Relaxed structures: amorphous Hf0.7Sc0.3O1.35N0.34 on GaN

The learned potential PET-MAD made the insulator by melting and quenching. DFT then relaxed each cell, the stacks only partly.

A periodic stack with two interfaces, and hydrogen caps where the channel is cut (Ga120H18Hf28N134O62Sc12), relaxed in r2SCAN:
374
Lattice="9.5674 5.5237 0 -9.5674 5.5237 0 0 0 44.5487" pbc="T T T"
Ga 4.729 2.815 0.004
Ga 9.51 5.522 0.04
Ga -3.199 5.576 0.045
Ga -1.607 8.333 0.047
Ga 1.601 2.802 0.152
Ga 0.004 5.527 0.328
N -0.021 1.848 0.638
N -3.246 1.878 0.613
N -4.783 4.643 0.614
N -1.608 4.601 0.629
N 4.737 4.645 0.631
N -3.21 7.42 0.634
N 0.012 7.396 0.609
N 3.195 7.44 0.564
N 1.565 10.14 0.601
N 1.599 4.641 0.727
N 7.932 4.628 0.671
N -6.37 7.36 0.672
Ga 3.198 7.38 2.534
Ga -0.011 1.84 2.59
Ga -7.971 4.607 2.557
Ga -4.794 4.599 2.559
Ga -1.612 4.585 2.613
Ga 4.779 4.611 2.571
Ga 7.964 4.616 2.604
Ga -6.366 7.352 2.596
Ga -3.199 7.375 2.593
Ga 0.01 7.392 2.612
Ga 6.36 7.372 2.55
Ga 1.615 4.604 2.656
N 0 0 3.237
N -4.784 2.762 3.237
N -1.595 2.762 3.237
N 1.595 2.762 3.237
N 4.784 2.762 3.237
N -6.378 5.524 3.237
N -3.189 5.524 3.237
N 0 5.524 3.237
N 3.189 5.524 3.237
N 6.378 5.524 3.237
N -1.595 8.286 3.237
N 1.595 8.286 3.237
Ga 0 0 5.194
Ga -4.784 2.762 5.194
Ga -1.595 2.762 5.194
Ga 1.595 2.762 5.194
Ga 4.784 2.762 5.194
Ga -6.378 5.524 5.194
Ga -3.189 5.524 5.194
Ga 0 5.524 5.194
Ga 3.189 5.524 5.194
Ga 6.378 5.524 5.194
Ga -1.595 8.286 5.194
Ga 1.595 8.286 5.194
N -3.189 1.841 5.835
N 0 1.841 5.835
N 3.189 1.841 5.835
N -7.973 4.603 5.835
N -4.784 4.603 5.835
N -1.595 4.603 5.835
N 1.595 4.603 5.835
N 4.784 4.603 5.835
N 7.973 4.603 5.835
N -3.189 7.365 5.835
N 0 7.365 5.835
N 3.189 7.365 5.835
Ga -3.189 1.841 7.792
Ga 0 1.841 7.792
Ga 3.189 1.841 7.792
Ga -7.973 4.603 7.792
Ga -4.784 4.603 7.792
Ga -1.595 4.603 7.792
Ga 1.595 4.603 7.792
Ga 4.784 4.603 7.792
Ga 7.973 4.603 7.792
Ga -3.189 7.365 7.792
Ga 0 7.365 7.792
Ga 3.189 7.365 7.792
N 0 0 8.432
N -4.784 2.762 8.432
N -1.595 2.762 8.432
N 1.595 2.762 8.432
N 4.784 2.762 8.432
N -6.378 5.524 8.432
N -3.189 5.524 8.432
N 0 5.524 8.432
N 3.189 5.524 8.432
N 6.378 5.524 8.432
N -1.595 8.286 8.432
N 1.595 8.286 8.432
Ga 0 0 10.389
Ga -4.784 2.762 10.389
Ga -1.595 2.762 10.389
Ga 1.595 2.762 10.389
Ga 4.784 2.762 10.389
Ga -6.378 5.524 10.389
Ga -3.189 5.524 10.389
Ga 0 5.524 10.389
Ga 3.189 5.524 10.389
Ga 6.378 5.524 10.389
Ga -1.595 8.286 10.389
Ga 1.595 8.286 10.389
N -3.189 1.841 11.029
N 0 1.841 11.029
N 3.189 1.841 11.029
N -7.973 4.603 11.029
N -4.784 4.603 11.029
N -1.595 4.603 11.029
N 1.595 4.603 11.029
N 4.784 4.603 11.029
N 7.973 4.603 11.029
N -3.189 7.365 11.029
N 0 7.365 11.029
N 3.189 7.365 11.029
H -3.189 1.841 12.049
H 0 1.841 12.049
H 3.189 1.841 12.049
H -7.973 4.603 12.049
H -1.595 4.603 12.049
H 4.784 4.603 12.049
H -3.189 7.365 12.049
H 0 7.365 12.049
H 3.189 7.365 12.049
H -3.189 1.841 16.009
H 0 1.841 16.009
H 3.189 1.841 16.009
H -7.973 4.603 16.009
H -1.595 4.603 16.009
H 4.784 4.603 16.009
H -3.189 7.365 16.009
H 0 7.365 16.009
H 3.189 7.365 16.009
N -3.189 1.841 17.029
N 0 1.841 17.029
N 3.189 1.841 17.029
N -7.973 4.603 17.029
N -4.784 4.603 17.029
N -1.595 4.603 17.029
N 1.595 4.603 17.029
N 4.784 4.603 17.029
N 7.973 4.603 17.029
N -3.189 7.365 17.029
N 0 7.365 17.029
N 3.189 7.365 17.029
Ga 0 0 17.669
Ga -4.784 2.762 17.669
Ga -1.595 2.762 17.669
Ga 1.595 2.762 17.669
Ga 4.784 2.762 17.669
Ga -6.378 5.524 17.669
Ga -3.189 5.524 17.669
Ga 0 5.524 17.669
Ga 3.189 5.524 17.669
Ga 6.378 5.524 17.669
Ga -1.595 8.286 17.669
Ga 1.595 8.286 17.669
N 0 0 19.626
N -4.784 2.762 19.626
N -1.595 2.762 19.626
N 1.595 2.762 19.626
N 4.784 2.762 19.626
N -6.378 5.524 19.626
N -3.189 5.524 19.626
N 0 5.524 19.626
N 3.189 5.524 19.626
N 6.378 5.524 19.626
N -1.595 8.286 19.626
N 1.595 8.286 19.626
Ga -3.189 1.841 20.266
Ga 0 1.841 20.266
Ga 3.189 1.841 20.266
Ga -7.973 4.603 20.266
Ga -4.784 4.603 20.266
Ga -1.595 4.603 20.266
Ga 1.595 4.603 20.266
Ga 4.784 4.603 20.266
Ga 7.973 4.603 20.266
Ga -3.189 7.365 20.266
Ga 0 7.365 20.266
Ga 3.189 7.365 20.266
N -3.189 1.841 22.223
N 0 1.841 22.223
N 3.189 1.841 22.223
N -7.973 4.603 22.223
N -4.784 4.603 22.223
N -1.595 4.603 22.223
N 1.595 4.603 22.223
N 4.784 4.603 22.223
N 7.973 4.603 22.223
N -3.189 7.365 22.223
N 0 7.365 22.223
N 3.189 7.365 22.223
Ga 0 0 22.863
Ga -4.784 2.762 22.863
Ga -1.595 2.762 22.863
Ga 1.595 2.762 22.863
Ga 4.784 2.762 22.863
Ga -6.378 5.524 22.863
Ga -3.189 5.524 22.863
Ga 0 5.524 22.863
Ga 3.189 5.524 22.863
Ga 6.378 5.524 22.863
Ga -1.595 8.286 22.863
Ga 1.595 8.286 22.863
N 0 0 24.82
N -4.784 2.762 24.82
N -1.595 2.762 24.82
N 1.595 2.762 24.82
N 4.784 2.762 24.82
N -6.378 5.524 24.82
N -3.189 5.524 24.82
N 0 5.524 24.82
N 3.189 5.524 24.82
N 6.378 5.524 24.82
N -1.595 8.286 24.82
N 1.595 8.286 24.82
Ga 0.014 1.831 25.449
Ga -4.781 4.631 25.446
Ga 6.397 7.352 25.415
Ga 3.185 1.839 25.494
Ga -1.586 4.614 25.457
Ga 1.593 4.588 25.496
Ga 4.778 4.595 25.477
Ga -3.186 7.373 25.484
Ga 0.005 7.371 25.513
Ga 3.162 7.353 25.454
Ga -1.592 10.118 25.47
Ga 1.603 10.115 25.494
N -3.16 1.826 27.386
N 0.008 1.785 27.366
N -4.735 4.606 27.425
N -1.551 4.615 27.399
N 4.772 4.573 27.422
N -6.376 7.326 27.425
N 3.194 7.341 27.442
N -3.173 7.359 27.443
N -1.596 10.093 27.409
N 1.626 10.068 27.432
N 1.608 4.558 27.454
N 0.032 7.368 27.482
Ga 4.805 8.271 27.712
Ga -1.545 2.754 27.928
Ga 0.026 10.991 27.997
Ga -3.135 5.524 28.076
Ga 0.049 5.523 28.077
Ga 3.19 5.488 28.081
Ga 6.39 5.491 28.056
Ga -4.799 8.245 28.058
Ga -1.581 8.276 28.12
Ga 1.582 2.689 28.177
Ga -6.382 5.495 28.155
Ga 1.624 8.275 28.268
O -1.41 2.858 29.766
O 6.205 5.575 29.833
O -0.06 10.845 29.848
O -2.792 5.625 29.908
O -4.803 8.194 29.939
N 1.449 2.355 29.998
N -6.224 5.325 29.991
O 0.145 5.488 29.978
O 3.136 5.544 29.956
O -1.601 8.287 29.998
N 1.729 8.163 30.172
Hf -0.19 1.581 30.916
Sc 4.838 4.864 30.918
Hf -1.378 4.54 30.978
Sc -6.47 7.112 30.98
Hf -6.413 3.782 31.209
Hf -3.18 7.41 31.204
Hf -0.116 9.252 31.248
Hf 1.709 6.104 31.331
O -4.8 6.486 32.134
O -1.504 2.832 32.202
O 5.598 3.489 32.15
O -4.376 3.609 32.304
N 8.571 5.429 32.273
O -2.306 5.763 32.399
N 1.669 9.996 32.408
O 0.171 4.943 32.471
O 0.629 7.497 32.491
O 1.263 1.947 32.597
O 2.712 4.71 32.636
O 5.596 5.99 32.581
O -1.669 8.266 32.605
O 3.098 7.356 32.693
Hf -3.154 2.332 33.236
Hf 6.98 4.452 33.289
Hf -4.087 5.356 33.646
Sc 0.396 0.386 33.655
Hf -0.737 6.504 33.658
Hf 1.912 8.571 33.94
Hf 1.266 3.645 33.954
Sc 3.878 5.879 33.996
O -5.85 4.24 34.525
O -0.269 2.175 34.739
N -3.146 3.8 34.838
O -2.413 6.468 34.862
O -4.968 6.638 34.922
O -1.311 10.233 34.921
O 5.817 3.853 35.022
N 5.596 6.763 34.987
O 0.279 7.822 35.038
O 1.346 10.261 35.136
N 0.039 5.098 35.155
O 2.639 4.677 35.286
O 2.142 2.182 35.543
O 2.886 7.395 35.48
Hf -4.847 2.909 35.9
Hf -6.473 5.764 35.926
Sc -3.556 7.651 36.045
Hf -1.768 4.682 36.131
Sc 6.504 5.391 36.226
Hf 1.238 6.339 36.481
Hf -0.155 9.639 36.525
Hf -0.003 1.852 36.678
Hf 3.044 3.532 36.982
O -5.227 4.674 37.06
O 8.357 5.786 37.179
O -8.244 5.625 37.35
N -1.46 3.097 37.444
O -5.279 7.469 37.377
O -2.015 8.68 37.427
O -2.687 5.958 37.474
O 0.488 7.968 37.569
O 5.191 4.751 37.659
O 2.672 5.547 37.781
O 5.069 7.626 37.762
N 1.426 2.785 37.996
O -0.104 5.495 37.984
Hf -1.213 7.122 38.637
Sc -4.419 5.982 38.734
Hf -2.952 2.931 38.896
Hf 4.168 6.206 39.002
Sc 6.296 3.889 39.228
Hf -7.886 6.424 39.216
Hf 0.205 3.799 39.352
O -6.138 5.507 39.563
N -3.108 7.411 39.781
O 6.36 6.825 39.945
O -4.181 4.152 40.004
O -1.657 4.021 40.092
O -0.01 1.692 40.179
O 4.517 4.564 40.156
O 3.174 7.521 40.179
O 1.519 4.773 40.44
O -0.116 7.433 40.353
O -1.68 9.999 40.37
O 2.539 2.172 40.539
O 1.296 10.297 40.518
Hf -6.19 4.107 41.13
Sc 1.759 6.618 41.32
Hf -0.176 9.165 41.423
Hf 7.67 6.403 41.539
Hf 3.159 3.824 41.614
Sc -2.968 3.986 41.771
Sc -3.19 7.518 41.863
Sc 1.455 1.13 42.006
O -4.784 3.236 42.523
O 1.471 8.343 42.531
N -1.746 2.605 42.589
N -6.537 5.476 42.565
O 4.745 2.877 42.666
N 2.793 5.545 42.653
O 6.448 5.506 42.716
O 9.354 5.483 42.664
O -2.994 5.734 42.737
O -1.55 8.322 42.741
O 1.769 2.853 42.893
Ga -1.623 2.726 44.436
Ga -4.787 2.835 44.375
Ga -6.37 5.541 44.416
Ga 3.163 5.589 44.45
Ga 1.614 8.329 44.434
Ga 6.326 5.555 44.519

A periodic stack with two interfaces, and hydrogen caps where the channel is cut (Ga120H18Hf28N134O62Sc12), relaxed in r2SCAN:
374
Lattice="9.5674 5.5237 0 -9.5674 5.5237 0 0 0 44.47" pbc="T T T"
Ga 9.518 5.538 0.036
Ga -1.66 8.301 0.006
Ga 1.562 8.303 -0.001
Ga 4.752 8.273 0.015
Ga -6.389 5.505 0.084
Ga -3.251 5.508 0.067
Ga 3.124 5.528 0.097
N -0.047 1.846 0.624
N 3.145 1.847 0.603
N -1.644 4.586 0.636
N 4.731 4.58 0.614
N 7.93 4.608 0.624
N -3.247 7.364 0.641
N -0.044 7.37 0.602
N 1.547 10.134 0.64
N -4.815 4.588 0.697
N 1.547 4.583 0.656
N 6.361 7.343 0.653
N 3.132 7.381 0.676
Ga -3.183 1.839 2.577
Ga -0.01 1.849 2.574
Ga 3.184 1.852 2.571
Ga -4.784 4.597 2.622
Ga -1.6 4.594 2.583
Ga 1.586 4.597 2.597
Ga 4.783 4.597 2.577
Ga 7.964 4.606 2.585
Ga -3.2 7.366 2.589
Ga -0.005 7.365 2.572
Ga 3.184 7.373 2.607
Ga 1.586 10.126 2.602
N 0 0 3.237
N -4.784 2.762 3.237
N -1.595 2.762 3.237
N 1.595 2.762 3.237
N 4.784 2.762 3.237
N -6.378 5.524 3.237
N -3.189 5.524 3.237
N 0 5.524 3.237
N 3.189 5.524 3.237
N 6.378 5.524 3.237
N -1.595 8.286 3.237
N 1.595 8.286 3.237
Ga 0 0 5.194
Ga -4.784 2.762 5.194
Ga -1.595 2.762 5.194
Ga 1.595 2.762 5.194
Ga 4.784 2.762 5.194
Ga -6.378 5.524 5.194
Ga -3.189 5.524 5.194
Ga 0 5.524 5.194
Ga 3.189 5.524 5.194
Ga 6.378 5.524 5.194
Ga -1.595 8.286 5.194
Ga 1.595 8.286 5.194
N -3.189 1.841 5.835
N 0 1.841 5.835
N 3.189 1.841 5.835
N -7.973 4.603 5.835
N -4.784 4.603 5.835
N -1.595 4.603 5.835
N 1.595 4.603 5.835
N 4.784 4.603 5.835
N 7.973 4.603 5.835
N -3.189 7.365 5.835
N 0 7.365 5.835
N 3.189 7.365 5.835
Ga -3.189 1.841 7.792
Ga 0 1.841 7.792
Ga 3.189 1.841 7.792
Ga -7.973 4.603 7.792
Ga -4.784 4.603 7.792
Ga -1.595 4.603 7.792
Ga 1.595 4.603 7.792
Ga 4.784 4.603 7.792
Ga 7.973 4.603 7.792
Ga -3.189 7.365 7.792
Ga 0 7.365 7.792
Ga 3.189 7.365 7.792
N 0 0 8.432
N -4.784 2.762 8.432
N -1.595 2.762 8.432
N 1.595 2.762 8.432
N 4.784 2.762 8.432
N -6.378 5.524 8.432
N -3.189 5.524 8.432
N 0 5.524 8.432
N 3.189 5.524 8.432
N 6.378 5.524 8.432
N -1.595 8.286 8.432
N 1.595 8.286 8.432
Ga 0 0 10.389
Ga -4.784 2.762 10.389
Ga -1.595 2.762 10.389
Ga 1.595 2.762 10.389
Ga 4.784 2.762 10.389
Ga -6.378 5.524 10.389
Ga -3.189 5.524 10.389
Ga 0 5.524 10.389
Ga 3.189 5.524 10.389
Ga 6.378 5.524 10.389
Ga -1.595 8.286 10.389
Ga 1.595 8.286 10.389
N -3.189 1.841 11.029
N 0 1.841 11.029
N 3.189 1.841 11.029
N -7.973 4.603 11.029
N -4.784 4.603 11.029
N -1.595 4.603 11.029
N 1.595 4.603 11.029
N 4.784 4.603 11.029
N 7.973 4.603 11.029
N -3.189 7.365 11.029
N 0 7.365 11.029
N 3.189 7.365 11.029
H -3.189 1.841 12.049
H 0 1.841 12.049
H 3.189 1.841 12.049
H -7.973 4.603 12.049
H -1.595 4.603 12.049
H 4.784 4.603 12.049
H -3.189 7.365 12.049
H 0 7.365 12.049
H 3.189 7.365 12.049
H -3.189 1.841 16.009
H 0 1.841 16.009
H 3.189 1.841 16.009
H -7.973 4.603 16.009
H -1.595 4.603 16.009
H 4.784 4.603 16.009
H -3.189 7.365 16.009
H 0 7.365 16.009
H 3.189 7.365 16.009
N -3.189 1.841 17.029
N 0 1.841 17.029
N 3.189 1.841 17.029
N -7.973 4.603 17.029
N -4.784 4.603 17.029
N -1.595 4.603 17.029
N 1.595 4.603 17.029
N 4.784 4.603 17.029
N 7.973 4.603 17.029
N -3.189 7.365 17.029
N 0 7.365 17.029
N 3.189 7.365 17.029
Ga 0 0 17.669
Ga -4.784 2.762 17.669
Ga -1.595 2.762 17.669
Ga 1.595 2.762 17.669
Ga 4.784 2.762 17.669
Ga -6.378 5.524 17.669
Ga -3.189 5.524 17.669
Ga 0 5.524 17.669
Ga 3.189 5.524 17.669
Ga 6.378 5.524 17.669
Ga -1.595 8.286 17.669
Ga 1.595 8.286 17.669
N 0 0 19.626
N -4.784 2.762 19.626
N -1.595 2.762 19.626
N 1.595 2.762 19.626
N 4.784 2.762 19.626
N -6.378 5.524 19.626
N -3.189 5.524 19.626
N 0 5.524 19.626
N 3.189 5.524 19.626
N 6.378 5.524 19.626
N -1.595 8.286 19.626
N 1.595 8.286 19.626
Ga -3.189 1.841 20.266
Ga 0 1.841 20.266
Ga 3.189 1.841 20.266
Ga -7.973 4.603 20.266
Ga -4.784 4.603 20.266
Ga -1.595 4.603 20.266
Ga 1.595 4.603 20.266
Ga 4.784 4.603 20.266
Ga 7.973 4.603 20.266
Ga -3.189 7.365 20.266
Ga 0 7.365 20.266
Ga 3.189 7.365 20.266
N -3.189 1.841 22.223
N 0 1.841 22.223
N 3.189 1.841 22.223
N -7.973 4.603 22.223
N -4.784 4.603 22.223
N -1.595 4.603 22.223
N 1.595 4.603 22.223
N 4.784 4.603 22.223
N 7.973 4.603 22.223
N -3.189 7.365 22.223
N 0 7.365 22.223
N 3.189 7.365 22.223
Ga 0 0 22.863
Ga -4.784 2.762 22.863
Ga -1.595 2.762 22.863
Ga 1.595 2.762 22.863
Ga 4.784 2.762 22.863
Ga -6.378 5.524 22.863
Ga -3.189 5.524 22.863
Ga 0 5.524 22.863
Ga 3.189 5.524 22.863
Ga 6.378 5.524 22.863
Ga -1.595 8.286 22.863
Ga 1.595 8.286 22.863
N 0 0 24.82
N -4.784 2.762 24.82
N -1.595 2.762 24.82
N 1.595 2.762 24.82
N 4.784 2.762 24.82
N -6.378 5.524 24.82
N -3.189 5.524 24.82
N 0 5.524 24.82
N 3.189 5.524 24.82
N 6.378 5.524 24.82
N -1.595 8.286 24.82
N 1.595 8.286 24.82
Ga -4.768 4.603 25.431
Ga 4.793 4.603 25.449
Ga 1.6 10.113 25.437
Ga 0.009 1.846 25.487
Ga 3.195 1.855 25.458
Ga -1.594 4.602 25.467
Ga 1.592 4.603 25.483
Ga -3.181 7.372 25.474
Ga 0.005 7.371 25.508
Ga 3.191 7.38 25.459
Ga 6.378 7.362 25.476
Ga -1.591 10.117 25.482
N -7.913 4.569 27.357
N -4.708 4.62 27.355
N -1.577 4.59 27.415
N 4.826 4.613 27.38
N -6.326 7.391 27.405
N -3.146 7.385 27.42
N 3.24 7.41 27.401
N 6.393 7.354 27.446
N -1.552 10.108 27.438
N 0.051 1.852 27.467
N 1.624 4.619 27.456
N 0.046 7.37 27.483
Ga -6.319 5.513 27.896
Ga -9.499 5.491 27.994
Ga -3.15 5.552 28.033
Ga 3.25 5.571 27.961
Ga -4.743 2.817 28.054
Ga -1.588 2.753 28.056
Ga 1.68 2.775 28.138
Ga 0.006 5.524 28.088
Ga 6.412 5.501 28.06
Ga -4.724 8.305 28.057
Ga 1.667 8.288 28.134
Ga -1.567 8.269 28.188
O -6.203 5.517 29.724
O 3.455 5.726 29.793
O 0.448 10.774 29.788
O -1.634 2.647 29.939
O -4.806 3.09 29.902
O 4.941 3.099 29.894
O -0.3 5.297 29.917
O 6.576 5.406 29.915
O -3.192 5.642 29.9
O 1.819 8.208 30.011
N 1.854 2.778 30.089
N -1.597 8.142 30.095
Sc 3.396 4.057 30.824
Sc 0.038 3.484 30.854
Hf -7.722 6.291 30.867
Sc 3.53 7.347 31.002
Sc 0.206 9.014 30.979
Hf -4.692 4.848 31.071
Hf -1.606 6.269 31.229
Hf -3.07 9.153 31.219
Hf 7.304 6.735 31.271
O 0.007 1.603 31.714
O 5.418 6.864 31.987
O 7.954 4.931 32.057
O -6.073 6.045 32.102
O 0.035 7.33 32.135
O 1.177 10.348 32.328
O -5.51 3.403 32.413
O 4.705 3.905 32.35
O -3.005 5.115 32.423
O -0.189 4.604 32.541
O 2.624 5.647 32.478
O -2.69 7.623 32.536
O -2.008 1.935 33.283
Hf -0.14 0.504 33.464
Sc -6.553 4.713 33.613
Hf 0.772 6.24 33.622
Hf 5.401 7.783 33.869
Hf 3.739 4.64 33.968
Sc -1.01 3.604 34.15
O 0.539 2.25 34.291
Hf -3.042 6.541 34.269
O -4.81 5.58 34.406
O 8.368 4.88 34.835
O -8.164 5.387 34.793
N -1.063 5.832 34.807
N 5.126 5.914 34.809
O 1.12 7.845 34.864
O 2.105 5.411 35.035
O 3.392 2.964 35.054
O -3.478 8.474 35.127
N 3.872 8.638 35.112
O -2.857 3.279 35.248
Sc 0.399 9.474 35.663
Hf 6.587 4.805 35.769
Hf 1.657 2.324 36.098
Sc 2.903 7.023 36.117
O -0.255 3.475 36.274
Hf -5.062 4.693 36.273
O -3.559 6.208 36.533
O -6.383 6.372 36.507
Hf -0.378 5.599 36.796
Hf -4.942 7.981 36.79
Hf -2.163 2.879 37.048
O 5.743 4.061 37.444
O 7.393 6.361 37.362
O -0.473 9.49 37.447
O 0.893 1.072 37.621
N 2.743 3.412 37.601
O -3.9 3.725 37.726
N 1.291 6.561 37.678
O -6.456 4.085 37.826
N 4.133 6.579 37.857
O -1.595 4.528 37.988
O -1.394 6.971 38.035
O -4.986 6.728 38.532
Hf -6.952 5.92 38.57
Hf 0.225 8.009 38.714
Hf 2.769 5.091 38.756
Sc 5.841 5.638 38.812
Hf 9.07 5.64 38.814
Hf -3.088 5.803 38.791
Hf 4.243 8.249 39.034
N 0.979 9.992 39.642
O 7.482 4.943 39.968
O -0.439 1.748 40.112
O -4.59 4.686 40.148
O 4.511 4.794 40.103
N 5.848 7.435 40.156
O 1.392 4.843 40.276
O 2.928 7.265 40.294
O -1.897 4.838 40.423
O -3.198 7.218 40.374
O -6.942 6.349 40.514
O -0.164 7.327 40.531
Hf 0.058 3.514 41.352
Sc 6.141 3.612 41.404
Sc -5.132 6.403 41.419
Hf -3.363 3.588 41.487
Hf -8.014 4.813 41.628
Sc 7.877 6.363 41.572
Hf 1.448 6.522 41.582
Hf 4.63 6.445 41.668
Hf -1.699 6.465 41.662
N -1.633 2.762 42.443
N 6.213 5.407 42.508
O -4.816 8.122 42.508
O 1.327 2.826 42.589
O -3.342 5.494 42.636
N -0.084 5.474 42.557
O 9.531 5.513 42.584
O -1.953 8.246 42.627
N 4.842 8.199 42.64
O 1.504 8.443 42.558
O -6.366 5.374 42.714
O 2.973 5.783 42.713
Ga 4.732 2.747 44.386
Ga -1.648 2.752 44.368
Ga 1.54 2.757 44.411
Ga 6.32 5.52 44.412
Ga -0.045 5.488 44.457
